Relaxed structures: Ir(001) on LiTaO3(11−20) (lithium niobate structure)

The metal film is strained to fit the substrate, and the learned potential PET-MAD placed it. DFT then relaxed the substrate's upper half and the film's two nearest planes, with the rest of the film rigid.

The substrate's slab alone (16 Li, 48 O and 16 Ta atoms), relaxed in r2SCAN+rVV10:
80
Lattice="-6.9979 5.4349 0 -7.9607 -5.4349 0 0 0 28.8127" pbc="T T F"
Li -6.702 -1.518 5.5
Li -6.221 3.917 5.5
O -12.945 0.146 5.868
O -5.466 0.146 5.868
O -7.687 -3.07 6.185
O -7.205 2.365 6.185
O -8.052 -0.55 6.548
O -7.571 4.885 6.548
Ta -7.146 -4.715 7.097
O -10.702 -1.953 7.128
O -3.223 -1.953 7.128
Ta -6.665 0.72 7.097
Li -11.514 -0.266 7.16
Li -4.035 -0.266 7.16
Ta -8.926 -2.094 7.436
Ta -8.445 3.341 7.436
O -8.872 -3.904 8.319
O -13.277 -0.723 8.332
O -5.798 -0.723 8.332
O -8.391 1.531 8.319
Li -4.778 -2.41 8.436
Li -4.297 3.025 8.436
O -6.229 -3.633 8.541
O -5.748 1.802 8.541
O -8.604 -1.261 9.078
O -8.123 4.174 9.078
O -10.889 0.478 9.152
O -3.409 0.478 9.152
Ta -12.814 0.293 9.916
Ta -5.335 0.293 9.916
Ta -9.149 0.529 9.919
Ta -1.669 0.529 9.919
Li -7.641 -2.754 9.97
Li -7.16 2.681 9.97
O -7.619 -4.917 10.551
O -7.137 0.518 10.551
O -9.757 -3.256 10.812
O -12.422 -1.317 10.847
O -4.951 -1.322 10.84
O -9.275 2.179 10.812
O -12.12 1.377 11.452
O -4.639 1.376 11.453
O -9.538 -0.502 11.553
O -2.058 -0.501 11.553
O -7.382 -2.263 11.835
O -6.898 3.174 11.833
Li -7.963 -5.423 12.372
Ta -5.543 -2.488 12.416
Li -11.311 -0.15 12.414
Li -7.495 0.015 12.372
Ta -5.062 2.944 12.418
Ta -9.295 -2.189 12.515
Li -3.808 -0.122 12.455
Ta -8.816 3.244 12.512
O -11.141 -2.146 13.079
O -3.665 -2.14 13.07
O -9.026 -4.007 13.318
O -13.313 -0.578 13.268
O -5.855 -0.581 13.267
O -8.564 1.422 13.314
O -5.907 -3.348 14.075
O -8.641 -1.271 14.091
O -5.439 2.087 14.064
O -8.16 4.158 14.086
O -10.968 0.153 14.838
O -3.496 0.17 14.752
Ta -12.927 0.116 14.938
Ta -5.449 0.134 14.922
Ta -9.02 0.702 14.965
Ta -1.533 0.684 14.951
Li -7.185 -2.384 15.245
Li -11.422 -2.312 15.216
Li -3.956 -2.303 15.2
Li -6.737 3.023 15.254
O -7.67 -4.715 15.641
O -7.186 0.746 15.642
O -10.012 -3.326 15.887
O -13.005 -1.412 15.898
O -5.517 -1.388 15.899
O -9.515 2.162 15.86

The substrate's slab alone (16 Li, 48 O and 16 Ta atoms), relaxed in r2SCAN+rVV10:
80
Lattice="-6.9979 5.4349 0 -7.9607 -5.4349 0 0 0 28.8127" pbc="T T F"
Li -6.702 -1.518 5.5
Li -6.221 3.917 5.5
O -12.945 0.146 5.868
O -5.466 0.146 5.868
O -7.687 -3.07 6.185
O -7.205 2.365 6.185
O -8.052 -0.55 6.548
O -7.571 4.885 6.548
Ta -7.146 -4.715 7.097
O -10.702 -1.953 7.128
O -3.223 -1.953 7.128
Ta -6.665 0.72 7.097
Li -11.514 -0.266 7.16
Li -4.035 -0.266 7.16
Ta -8.926 -2.094 7.436
Ta -8.445 3.341 7.436
O -8.872 -3.904 8.319
O -13.277 -0.723 8.332
O -5.798 -0.723 8.332
O -8.391 1.531 8.319
Li -4.778 -2.41 8.436
Li -4.297 3.025 8.436
O -6.229 -3.633 8.541
O -5.748 1.802 8.541
O -8.604 -1.261 9.078
O -8.123 4.174 9.078
O -10.889 0.478 9.152
O -3.409 0.478 9.152
Ta -12.814 0.293 9.916
Ta -5.335 0.293 9.916
Ta -9.149 0.529 9.919
Ta -1.669 0.529 9.919
Li -7.641 -2.754 9.97
Li -7.16 2.681 9.97
O -7.619 -4.917 10.551
O -7.137 0.518 10.551
O -9.757 -3.256 10.812
O -9.275 2.179 10.812
O -12.428 -1.268 10.91
O -4.948 -1.268 10.91
O -9.596 -0.504 11.518
O -2.116 -0.504 11.518
O -12.161 1.414 11.465
O -4.682 1.414 11.465
O -7.365 -2.181 11.838
O -6.883 3.254 11.838
Li -11.376 -0.172 12.311
Li -3.897 -0.172 12.311
Li -14.872 -0.034 12.387
Li -7.392 -0.034 12.387
Ta -5.574 -2.504 12.514
Ta -9.316 -2.19 12.47
Ta -5.092 2.931 12.514
Ta -8.835 3.245 12.47
O -11.126 -2.235 13.118
O -3.647 -2.235 13.118
O -8.868 -3.984 13.286
O -13.177 -0.579 13.346
O -5.698 -0.579 13.346
O -8.387 1.45 13.286
O -8.701 -1.176 13.993
O -8.219 4.259 13.993
O -6.07 -3.308 14.15
O -5.589 2.127 14.15
O -10.853 0.661 14.922
Ta -8.887 0.734 14.926
O -3.374 0.661 14.922
Ta -1.408 0.734 14.926
Ta -12.806 0.122 15.025
Ta -5.326 0.122 15.025
Li -7.639 -2.248 15.246
Li -7.158 3.187 15.246
Li -11.201 -2.6 15.277
Li -10.719 2.835 15.277
O -7.627 -5.201 15.699
O -7.146 0.234 15.699
O -9.365 -3.129 15.828
O -8.883 2.306 15.828
O -12.392 -1.341 15.952
O -4.913 -1.341 15.952

The strained film alone (44 Ir atoms), relaxed in r2SCAN+rVV10:
44
Lattice="-6.9979 5.4349 0 -7.9607 -5.4349 0 0 0 28.8127" pbc="T T F"
Ir -8.098 -4.664 18.022
Ir -7.199 -2.193 18.022
Ir -9.831 -1.205 18.022
Ir -3.668 -0.711 18.022
Ir -12.464 -0.217 18.022
Ir -6.3 0.277 18.022
Ir -8.933 1.265 18.022
Ir -2.769 1.759 18.022
Ir -11.565 2.253 18.022
Ir -5.402 2.747 18.022
Ir -8.034 3.736 18.022
Ir -6.332 -3.923 19.837
Ir -8.964 -2.935 19.837
Ir -11.596 -1.946 19.837
Ir -5.433 -1.452 19.837
Ir -8.065 -0.464 19.837
Ir -1.902 0.03 19.837
Ir -10.698 0.524 19.837
Ir -4.534 1.018 19.837
Ir -7.167 2.006 19.837
Ir -9.799 2.994 19.837
Ir -6.268 4.477 19.837
Ir -8.097 -4.663 21.769
Ir -7.198 -2.193 21.769
Ir -9.83 -1.205 21.769
Ir -3.667 -0.71 21.769
Ir -12.463 -0.216 21.769
Ir -6.299 0.278 21.769
Ir -8.932 1.266 21.769
Ir -2.768 1.76 21.769
Ir -11.564 2.254 21.769
Ir -5.401 2.748 21.769
Ir -8.033 3.736 21.769
Ir -6.331 -3.922 23.686
Ir -8.964 -2.934 23.686
Ir -11.596 -1.946 23.686
Ir -5.433 -1.452 23.686
Ir -8.065 -0.463 23.686
Ir -1.902 0.031 23.686
Ir -10.697 0.525 23.686
Ir -4.534 1.019 23.686
Ir -7.166 2.007 23.686
Ir -9.798 2.995 23.686
Ir -6.267 4.477 23.686
